Relaxed structures: In0.5625Ga0.4375As/AlAs0.6875Sb0.3125 on In0.375Al0.625As(001)

Each layer is strained to the substrate's lattice, and an alloy is one quasirandom cell.

A superlattice of the two layers (Al24As42Ga11In13Sb6), relaxed in r2SCAN:
96
Lattice="8.235 0 0 0 8.235 0 0 0 35.3472" pbc="T T T"
Ga 4.114 4.147 0.747
In 4.138 8.206 0.744
In 0.003 4.13 0.76
In 8.21 8.213 0.764
As 2.156 4.199 2.219
As 6.082 4.122 2.254
As 2.062 8.138 2.332
As 6.168 0.004 2.407
Ga 6.153 2.117 3.729
Ga 2.074 6.124 3.724
Ga 6.157 6.127 3.715
In 2.077 2.094 3.768
As 4.121 6.09 5.121
As 8.228 6.078 5.095
As 4.234 2.151 5.244
As 8.116 2.16 5.21
Ga 4.156 4.161 6.647
Ga 8.196 4.158 6.639
In 4.156 8.199 6.671
In 8.189 8.201 6.667
As 2.06 4.127 7.977
As 6.176 4.225 8.1
As 2.065 0.011 8.198
As 6.162 8.135 8.317
In 2.086 2.137 9.697
In 6.158 2.123 9.701
In 2.083 6.117 9.69
Ga 6.165 6.118 9.688
As 8.13 6.148 11.132
As 4.235 6.064 11.219
As 0.003 2.07 11.256
As 4.125 2.178 11.349
Ga 4.174 4.163 12.793
In 8.187 4.151 12.797
In 4.157 8.198 12.767
In 8.191 8.186 12.772
As 2.158 4.238 14.194
As 2.059 8.115 14.314
As 6.171 0.001 14.443
As 6.086 4.123 14.371
In 2.081 2.104 15.7
Ga 2.078 6.128 15.744
Ga 6.152 2.079 15.798
Ga 6.158 6.162 15.797
As 8.172 2.102 17.226
As 0.021 6.133 17.156
As 4.096 6.15 17.193
As 4.179 2.085 17.268
Al 0.075 8.221 18.505
Al 4.037 8.219 18.543
Al 8.226 4.134 18.641
Al 4.125 4.135 18.652
As 2.058 4.124 20.033
As 2.05 8.23 19.98
Sb 6.182 8.208 20.044
As 6.175 4.138 20.066
Al 2.055 2.041 21.397
Al 2.063 6.195 21.419
Al 6.176 2.148 21.517
Al 6.17 6.081 21.571
As 0.037 2.052 22.841
As 4.077 2.052 22.846
As 0.045 6.182 22.865
As 4.071 6.181 22.905
Al 0.108 4.111 24.204
Al 4 4.089 24.243
Al 0.013 0.006 24.266
Al 4.105 0.028 24.301
As 2.039 0.023 25.698
As 6.198 0.034 25.685
As 2.032 4.087 25.704
Sb 6.193 4.097 25.715
Al 2.047 6.164 27.041
Al 1.965 2.063 27.141
Al 6.182 6.299 27.156
Al 6.289 1.951 27.254
As 0.051 2.048 28.718
Sb 4.087 2.053 28.697
Sb 0.039 6.184 28.726
Sb 4.074 6.17 28.705
Al 0.131 0.102 30.236
Al 0.01 4.014 30.247
Al 3.97 0.002 30.294
Al 4.117 4.102 30.336
Sb 6.171 0.021 31.714
As 2.042 4.091 31.704
As 6.2 4.079 31.687
As 2.047 0.02 31.797
Al 2.054 6.14 33.125
Al 2.076 2.09 33.174
Al 6.156 2.163 33.234
Al 6.182 6.056 33.156
As 0.013 2.065 34.527
As 4.12 6.065 34.534
As 0 6.159 34.484
As 4.102 2.168 34.618
